Relaxed surfaces of Pb4Sn2TaAsO13 (C2)

Miller indices refer to the conventional cell with roughly a = 10.4 Å, b = 10.4 Å, c = 10.5 Å, beta = 90.4°. A slab's termination, or an adsorbate's site, needn't be the most stable one. Unless it was free, the lattice is the bulk crystal's, which may come from another functional.

A (11-1) slab (4 As, 52 O, 16 Pb, 8 Sn and 4 Ta atoms), relaxed in r2SCAN with the first 35 atoms held:
84
Lattice="7.4081 0 0 -0.0269 12.8241 0 0 0 27.2455" pbc="T T F"
O 6.876 0.146 11.419
O 4.182 0.176 11.498
As 3.661 8.585 11.731
Sn 7.309 8.599 11.742
Ta 3.656 2.14 11.768
Sn 7.341 2.139 11.788
Sn 1.792 5.412 11.758
Pb 5.573 5.449 11.769
Pb 1.839 11.748 11.807
As 5.51 11.753 11.762
O 1.844 1.477 12.073
O 4.117 10.439 12.13
O 6.858 10.556 12.146
O 3.207 3.979 12.217
O 0.303 4.098 12.232
O 5.342 8.031 12.16
O 3.164 8.405 13.514
O 5.483 12.137 13.624
O 4.071 1.978 13.731
O 1.88 5.844 13.749
O 0.301 8.314 13.719
O 7.023 2.012 13.812
Pb 3.672 4.267 14.702
Pb 3.634 10.719 14.719
Pb 7.333 10.787 14.711
Sn 5.527 1.085 14.843
Pb 7.318 4.203 14.771
Ta 1.815 7.519 14.781
Pb 5.6 7.469 14.806
Pb 1.841 1.006 14.878
O 5.503 9.641 15.521
O 1.839 3.206 15.57
O 7.057 0.202 15.818
O 0.393 6.758 15.867
O 1.95 9.148 15.852
O 0.259 4.126 7.633
O 5.169 8.248 7.633
O 1.675 1.473 7.726
O 3.249 3.963 7.768
O 7.013 10.764 7.832
Ta 1.657 3.266 8.529
Pb 3.356 0.346 8.581
Pb 5.27 3.362 8.598
Pb 3.759 6.847 8.642
Pb 1.489 9.864 8.567
Pb 7.156 0.228 8.749
Pb 0.151 6.223 8.657
Sn 5.639 9.692 8.858
O 5.512 5.475 9.501
O 1.677 11.939 9.596
O 1.696 4.872 9.821
O 7.222 8.861 9.761
O 3.26 2.25 9.862
O 0.389 2.371 9.852
O 4.094 8.808 9.993
O 5.433 11.374 10.001
O 0.198 6.645 11.337
O 3.244 6.835 11.339
O 5.454 2.77 11.375
O 1.939 9.237 11.387
O 3.179 6.747 15.971
O 5.59 2.749 16.114
O 4.095 0.263 16.165
O 1.672 0.794 17.482
O 5.557 6.904 17.491
As 5.796 3.273 17.732
O 7.058 4.419 17.701
Sn 7.282 0.104 17.776
Sn 0.095 6.455 17.795
Sn 1.808 9.606 17.791
O 0.333 10.95 17.84
O 3.175 11.197 17.937
As 3.883 12.755 17.862
O 4.346 4.057 18.061
Pb 5.662 9.549 18.052
Pb 2.114 2.983 18.23
Ta 3.699 6.569 18.245
O 1.884 5.806 18.346
O 5.478 12.148 18.289
O 0.346 8.358 18.42
O 3.273 8.448 18.443
O 6.571 1.987 18.535
O 3.777 1.267 18.828
O 4.272 6.272 19.856

A (11-1) slab (4 As, 52 O, 16 Pb, 8 Sn and 4 Ta atoms), relaxed in r2SCAN with the first 34 atoms held:
84
Lattice="7.4081 0 0 -0.0269 12.8241 0 0 0 25.7456" pbc="T T F"
O 5.463 2.739 11.265
O 0.209 6.634 11.293
O 3.24 6.84 11.321
O 1.917 9.221 11.321
O 6.876 0.146 11.419
O 4.182 0.176 11.498
As 3.661 8.585 11.731
Sn 7.309 8.599 11.742
Ta 3.656 2.14 11.768
Sn 7.341 2.139 11.788
Sn 1.792 5.412 11.758
Pb 5.573 5.449 11.769
Pb 1.839 11.748 11.807
As 5.51 11.753 11.762
O 1.844 1.477 12.073
O 4.117 10.439 12.13
O 6.858 10.556 12.146
O 3.207 3.979 12.217
O 0.303 4.098 12.232
O 5.342 8.031 12.16
O 3.164 8.405 13.514
O 5.483 12.137 13.624
O 4.071 1.978 13.731
O 1.88 5.844 13.749
O 0.301 8.314 13.719
O 7.023 2.012 13.812
Pb 3.672 4.267 14.702
Pb 3.634 10.719 14.719
Pb 7.333 10.787 14.711
Sn 5.527 1.085 14.843
Pb 7.318 4.203 14.771
Ta 1.815 7.519 14.781
Pb 5.6 7.469 14.806
Pb 1.841 1.006 14.878
O 1.99 1.634 7.588
O 3.334 4.306 7.738
O 0.31 4.116 7.812
O 6.971 10.473 7.807
O 5.002 7.516 7.911
O 3.839 10.517 7.884
Ta 1.866 3.169 8.536
Pb 7.34 6.395 8.577
Pb 3.622 12.676 8.597
Pb 5.868 3.051 8.671
Pb 1.866 9.499 8.683
Pb 7.199 12.493 8.665
Pb 3.725 6.112 8.782
Sn 5.413 9.568 8.753
O 5.568 5.241 9.572
O 1.761 11.694 9.57
O 1.977 5.181 9.736
O 0.42 2.513 9.841
O 6.924 8.674 9.782
O 3.156 2.476 9.947
O 3.974 8.814 10.016
O 5.486 11.358 10.01
O 1.851 3.173 15.57
O 5.503 9.611 15.647
O 7.003 0.086 15.814
O 1.826 9.195 15.894
O 4.067 0.155 16
O 0.45 6.741 15.969
O 3.302 6.884 15.965
O 5.684 2.664 16.217
O 1.907 0.477 17.327
O 3.83 4.62 17.298
O 7.167 4.41 17.596
As 3.721 12.766 17.719
Sn 7.346 0.011 17.763
Ta 3.592 6.411 17.779
As 5.898 3.12 17.946
Sn 0.059 6.396 17.927
Sn 1.775 9.558 17.87
O 3.23 11.084 17.909
Pb 2.149 3.034 18.051
O 0.339 10.925 18.141
O 5.416 12.164 18.132
O 5.461 6.707 18.165
Pb 5.513 9.709 18.177
O 3.265 8.354 18.348
O 7.163 1.885 18.401
O 0.272 8.319 18.424
O 3.891 1.341 18.635
O 1.911 5.94 18.609

A (110) slab (4 As, 52 O, 16 Pb, 8 Sn and 4 Ta atoms), relaxed in r2SCAN with the first 31 atoms held:
84
Lattice="7.4081 0 0 -0.0419 10.4974 0 0 0 28.5421" pbc="T T F"
Pb 1.826 1.226 11.698
Sn 5.512 1.312 11.714
Sn 1.777 6.626 11.696
Pb 5.558 6.65 11.727
O 7.042 0.028 12
O 0.194 7.892 12.022
O 3.225 8.044 12.164
O 4.017 10.438 12.163
Pb 3.657 3.991 13.437
O 1.824 2.623 13.533
Pb 7.303 3.899 13.457
O 5.327 8.532 13.537
As 3.646 9.232 13.507
Sn 7.294 9.237 13.524
O 1.902 9.988 13.54
O 1.865 5.828 13.571
O 5.501 2.009 13.684
O 4.144 0.017 14.904
O 3.149 8.054 14.858
O 6.885 0.103 14.984
O 0.286 7.862 14.974
Pb 1.866 1.272 15.397
As 5.537 1.303 15.362
Pb 5.585 6.544 15.372
Ta 1.8 6.6 15.381
O 6.876 2.494 15.786
O 3.202 5.262 15.827
O 0.378 5.35 15.828
O 4.182 2.473 15.867
O 5.51 0.54 17.103
O 1.844 3.202 17.088
O 4.773 0.313 7.305
O 3.275 7.669 7.414
Pb 1.4 2.118 7.468
O 0.362 7.734 7.582
Pb 5.766 6.407 7.771
O 7.339 0.494 7.917
O 6.687 2.832 8.137
Ta 1.842 6.682 8.116
As 5.727 1.324 8.256
O 0.411 5.248 8.319
O 3.069 5.084 8.364
O 4.303 2.452 8.701
Pb 3.78 9.29 9
O 1.743 3.025 9.608
O 5.525 7.852 9.64
Pb 0.012 9.231 9.557
Ta 3.642 3.912 9.739
O 5.634 0.546 9.827
Sn 7.319 3.999 9.819
O 5.417 4.777 9.795
O 1.952 7.379 9.824
O 3.108 5.119 11.269
O 0.276 5.297 11.341
O 4.03 2.705 11.438
O 6.972 2.719 11.405
Pb 3.644 9.29 16.991
Ta 3.658 3.884 17.101
Pb 7.308 9.303 17.068
Sn 7.349 3.892 17.208
O 5.475 4.682 17.231
O 5.533 7.902 17.229
O 1.85 7.253 17.259
O 3.938 2.575 18.611
O 3.28 5.132 18.651
O 7.048 2.621 18.806
O 0.299 5.186 18.812
Pb 5.661 6.563 19.115
Pb 1.553 1.09 19.174
Sn 5.489 1.397 19.188
Sn 1.803 6.533 19.186
O 4.066 10.413 19.434
O 3.325 7.879 19.538
O 0.251 7.767 19.765
O 6.92 0.161 19.944
Pb 3.462 3.823 20.482
As 3.611 9.215 20.593
O 1.766 2.593 20.768
O 5.146 2.675 20.928
Pb 0.047 4.003 20.901
O 2.126 5.42 20.985
O 2.151 9.812 21.154
Sn 7.282 9.139 21.374
O 4.911 8.794 21.528

A (111) slab (4 As, 52 O, 16 Pb, 8 Sn and 4 Ta atoms), relaxed in r2SCAN with the first 33 atoms held:
84
Lattice="7.4081 0 0 -0.0569 12.8723 0 0 0 27.1606" pbc="T T F"
O 0.33 0.183 11.391
O 6.87 6.715 11.405
O 5.486 9.022 11.439
O 5.515 3.228 11.674
O 1.809 9.611 11.669
Pb 7.288 10.699 12.341
Pb 3.646 4.346 12.421
Pb 1.851 7.434 12.415
As 5.522 7.479 12.405
Pb 3.642 10.785 12.378
Sn 1.819 1.07 12.47
Pb 5.6 1.072 12.51
Pb 7.345 4.376 12.483
O 5.495 5.853 13.39
O 6.861 8.209 13.437
O 0.236 1.918 13.466
O 4.167 8.145 13.491
O 1.85 12.21 13.545
O 3.267 1.96 13.669
O 1.829 8.039 14.91
O 4.059 3.919 15.046
O 7.042 4.084 14.963
O 5.369 1.569 15.072
O 3.187 10.449 15.063
O 0.363 10.521 15.115
Pb 1.826 5.238 15.406
Ta 3.641 8.549 15.433
Sn 7.326 8.53 15.438
Pb 5.57 11.759 15.43
As 3.688 2.159 15.451
Sn 7.336 2.152 15.468
Sn 5.512 5.298 15.469
Ta 1.785 11.8 15.469
O 1.9 4.137 7.718
O 4.415 12.245 7.777
O 6.981 8.285 8.822
O 0.353 1.951 8.921
O 1.727 12.223 8.891
O 3.192 1.852 8.993
O 5.276 5.85 9.03
O 3.968 8.101 8.983
Pb 1.796 9.708 9.113
Pb 5.573 3.099 9.193
Ta 1.823 3.245 9.219
Ta 3.616 12.828 9.237
Sn 7.394 0.032 9.46
Sn 7.252 6.418 9.453
Sn 5.438 9.464 9.472
As 3.724 6.442 9.655
O 0.211 4.518 9.849
O 1.93 6.969 9.784
O 6.902 10.864 9.75
O 5.516 0.659 9.89
O 3.959 10.769 9.949
O 3.233 4.749 9.999
O 3.273 0.064 11.381
O 1.911 2.828 11.398
O 4.124 6.762 11.379
O 3.193 0.369 15.891
O 5.453 9.179 15.915
O 0.337 0.194 15.955
O 1.861 2.8 15.98
O 4.082 6.629 16.04
O 6.966 6.584 16.126
O 4.047 2.374 17.169
O 3.151 8.651 17.329
O 1.895 11.495 17.446
O 6.998 2.458 17.509
O 0.451 8.67 17.479
O 5.401 4.783 17.62
O 1.896 5.432 17.738
O 5.508 11.898 17.759
Pb 3.844 0.424 18.327
Pb 3.732 6.594 18.301
Pb 1.933 3.198 18.352
Pb 7.344 6.508 18.406
Sn 1.771 9.802 18.518
As 6.012 3.422 18.556
Pb 0.119 12.655 18.614
Pb 5.372 9.734 18.702
O 7.242 4.202 19.417
O 0.149 10.613 19.448
O 5.012 2.538 19.529
O 3.292 10.022 19.702

A (011) slab (6 As, 78 O, 24 Pb, 12 Sn and 6 Ta atoms), relaxed in r2SCAN with the first 55 atoms held:
126
Lattice="10.4873 0 0 -0.0592 14.8234 0 0 0 26.0333" pbc="T T F"
O 5.244 0.448 11.172
O 2.512 7.005 11.239
O 5.279 10.776 11.156
O 2.54 11.449 11.249
O 2.665 14.477 11.215
O 5.337 3.145 11.281
O 2.645 4.076 11.288
O 5.214 7.736 11.296
Pb 1.334 1.743 11.567
As 6.55 1.828 11.612
Ta 1.281 5.518 11.627
Pb 6.446 5.499 11.596
Pb 1.333 9.263 11.577
Sn 6.527 9.25 11.687
Sn 1.229 12.946 11.686
Pb 6.453 13 11.669
O 7.763 0.407 11.966
O 7.793 3.131 11.994
O 10.393 4.172 11.96
O 7.916 7.794 12.026
O 10.428 14.472 11.973
O 10.458 6.939 12.095
O 7.879 10.746 12.197
O 10.335 11.458 12.18
O 5.944 1.732 13.368
O 1.969 5.467 13.446
Pb 3.916 14.781 13.444
O 2.626 1.823 13.477
O 10.038 1.798 13.547
Sn 9.145 3.645 13.489
Pb 3.852 3.755 13.475
Pb 3.982 7.442 13.533
Ta 9.147 7.411 13.514
O 5.634 9.197 13.534
O 2.559 9.267 13.509
As 9.122 11.132 13.499
O 8.432 12.842 13.485
Sn 9.14 14.763 13.498
O 8.459 5.592 13.571
O 9.728 9.376 13.6
Pb 3.85 11.176 13.583
O 1.937 12.965 13.608
O 7.756 3.31 14.945
O 0.035 7.081 14.862
O 7.909 10.782 14.92
O 10.428 11.576 14.878
O 7.888 0.381 14.994
O 10.458 4.041 15.001
O 7.783 7.754 14.955
O 0.034 14.274 14.987
Pb 1.203 1.804 15.302
Ta 6.525 1.824 15.333
Pb 6.576 5.569 15.283
Pb 6.519 12.872 15.273
As 1.247 12.956 15.317
O 0.813 14.169 6.769
Pb 2.194 1.031 7.123
O 0.331 5.511 7.071
Pb 2.118 9.612 7.411
O 7.673 10.593 7.481
O 7.624 0.293 7.572
O 7.774 7.645 7.625
O 7.71 3.4 7.715
Pb 6.36 5.341 7.687
O 0.405 11.007 7.746
Pb 6.341 13.201 7.749
Sn 6.498 1.829 8.085
O 5.057 3.207 8.089
Ta 6.684 9.132 8.085
O 2.949 11.654 8.117
Sn 1.303 12.796 8.069
As 1.485 5.474 8.213
O 5.104 7.925 8.181
O 2.424 4.061 8.336
O 2.463 6.875 8.3
O 5.081 0.325 8.472
O 5.248 10.548 8.51
O 2.623 14.357 8.64
Pb 9.111 11.084 9.404
Pb 9.028 3.589 9.546
Pb 9.073 7.302 9.466
Pb 9.048 0.003 9.698
Sn 3.933 3.597 9.718
O 0.623 5.495 9.735
O 4.768 5.479 9.744
Sn 3.92 7.393 9.712
O 3.048 9.339 9.669
O 7.647 13.021 9.707
O 3.207 1.694 9.798
O 7.765 5.488 9.762
O 7.356 9.152 9.828
Ta 4.003 11.158 9.752
O 0.328 12.947 9.801
As 3.946 0.022 9.851
O 4.521 13.084 9.932
O 7.234 1.828 9.963
Pb 1.017 9.39 15.275
Sn 6.551 9.307 15.449
Sn 1.249 5.584 15.473
O 2.535 11.475 15.483
O 2.532 14.326 15.539
O 5.149 0.361 15.765
O 5.147 3.174 15.848
O 2.566 7.213 15.94
O 5.243 10.867 15.939
O 5.04 7.952 16.014
O 2.579 4.141 16.132
O 7.919 5.59 16.948
O 1.024 12.806 17.004
O 7.77 12.981 17.034
Pb 8.909 0.074 17.113
O 7.164 1.643 17.068
As 3.721 7.769 17.114
Sn 3.671 11.206 17.057
Sn 3.72 14.59 17.055
Ta 3.855 3.256 17.231
Pb 9.326 3.904 17.15
O 0.268 5.617 17.22
Pb 9.146 7.398 17.206
O 7.472 9.417 17.199
Pb 8.994 11.108 17.165
O 3.097 9.388 17.549
O 3.325 1.485 17.855
O 4.143 12.896 17.957
O 3.956 6.911 18.445
O 4.491 4.169 18.541

A (101) slab (6 As, 78 O, 24 Pb, 12 Sn and 6 Ta atoms), relaxed in r2SCAN with the first 54 atoms held:
126
Lattice="10.4661 0 0 0 14.8802 0 0 0 26.6067" pbc="T T F"
O 5.276 1.41 11.149
O 5.138 5.892 11.154
Pb 6.502 3.615 11.394
As 1.297 3.699 11.438
Sn 6.484 7.42 11.422
Pb 1.338 7.502 11.435
As 6.53 0.017 11.469
Pb 1.269 0.101 11.514
Pb 6.571 11.094 11.473
Sn 1.251 11.177 11.486
O 7.746 1.354 11.834
O 0.043 2.306 11.758
O 10.451 4.955 11.842
O 7.938 6.036 11.802
O 10.371 12.704 11.754
O 7.694 13.544 11.829
O 10.449 9.635 11.905
O 7.8 8.919 11.956
O 1.946 3.659 13.161
Pb 3.9 5.599 13.2
O 5.867 0 13.303
O 9.969 0 13.303
Pb 3.912 1.786 13.3
Sn 9.094 1.818 13.304
O 5.205 3.69 13.3
O 8.347 3.713 13.349
Ta 9.125 5.568 13.281
O 5.692 7.44 13.303
O 9.796 7.44 13.303
Ta 9.125 9.312 13.325
O 5.205 11.19 13.307
O 8.347 11.168 13.257
Pb 3.912 13.094 13.307
Sn 9.094 13.062 13.303
Pb 3.9 9.281 13.406
O 1.946 11.221 13.446
O 10.449 5.246 14.701
O 7.8 5.961 14.65
O 7.694 1.336 14.778
O 7.938 8.844 14.805
O 10.451 9.925 14.765
O 0.043 12.574 14.848
O 7.746 13.527 14.773
O 10.371 2.176 14.853
Sn 1.251 3.703 15.121
Pb 6.571 3.786 15.134
Pb 1.269 14.779 15.093
As 6.53 14.863 15.137
Pb 1.338 7.378 15.172
Sn 6.484 7.461 15.185
As 1.297 11.181 15.168
Pb 6.502 11.265 15.213
O 5.138 8.988 15.453
O 5.276 13.47 15.458
O 0.392 3.536 6.976
Pb 2.071 7.697 7.157
O 0.536 9.211 7.677
O 3.233 9.61 7.663
Pb 1.597 14.596 7.862
O 2.573 2.224 8.122
As 1.529 3.611 8.123
O 2.56 4.983 8.09
O 6.029 9.102 8.227
O 4.947 13.83 8.23
O 2.468 12.476 8.34
Sn 1.683 10.605 8.528
O 3.636 7.33 9.04
Ta 4.561 9.276 9.136
Pb 8.975 9.036 9.299
O 4.792 3.636 9.494
O 4.729 11.199 9.524
Ta 4.086 13.018 9.528
O 3.003 0.04 9.615
Pb 8.834 1.637 9.649
Sn 3.851 5.436 9.632
O 7.442 7.283 9.618
O 0.211 11.334 9.622
O 10.416 14.827 9.577
Sn 3.867 1.854 9.703
O 0.708 3.65 9.664
Pb 8.923 5.622 9.687
O 7.181 0.101 9.811
O 10.373 7.293 9.826
Pb 9.003 12.981 9.777
O 2.322 9.775 10.328
O 5.144 8.9 10.991
O 2.556 2.437 11.088
O 2.454 5.096 11.054
O 5.223 13.641 11.108
O 2.702 12.58 11.172
O 2.702 2.301 15.435
O 5.223 1.239 15.499
O 2.556 12.443 15.518
O 5.144 5.98 15.616
O 2.454 9.785 15.553
O 2.322 5.105 16.279
Pb 9.003 1.899 16.83
O 10.373 7.587 16.781
O 7.181 14.779 16.795
Pb 8.923 9.258 16.92
O 0.708 11.231 16.943
Sn 3.867 13.027 16.904
O 10.416 0.053 17.03
O 0.211 3.547 16.985
O 7.442 7.597 16.989
Sn 3.851 9.444 16.974
Pb 8.834 13.243 16.958
O 3.003 14.84 16.992
Ta 4.086 1.862 17.079
O 4.729 3.682 17.083
O 4.792 11.244 17.113
Pb 8.975 5.844 17.308
Ta 4.561 5.605 17.47
O 3.636 7.55 17.567
Sn 1.683 4.275 18.079
O 2.468 2.404 18.267
O 4.947 1.05 18.377
O 6.029 5.778 18.38
O 2.56 9.897 18.516
As 1.529 11.27 18.484
O 2.573 12.656 18.485
Pb 1.597 0.284 18.745
O 3.233 5.27 18.944
O 0.536 5.669 18.93
Pb 2.071 7.183 19.45
O 0.392 11.344 19.63
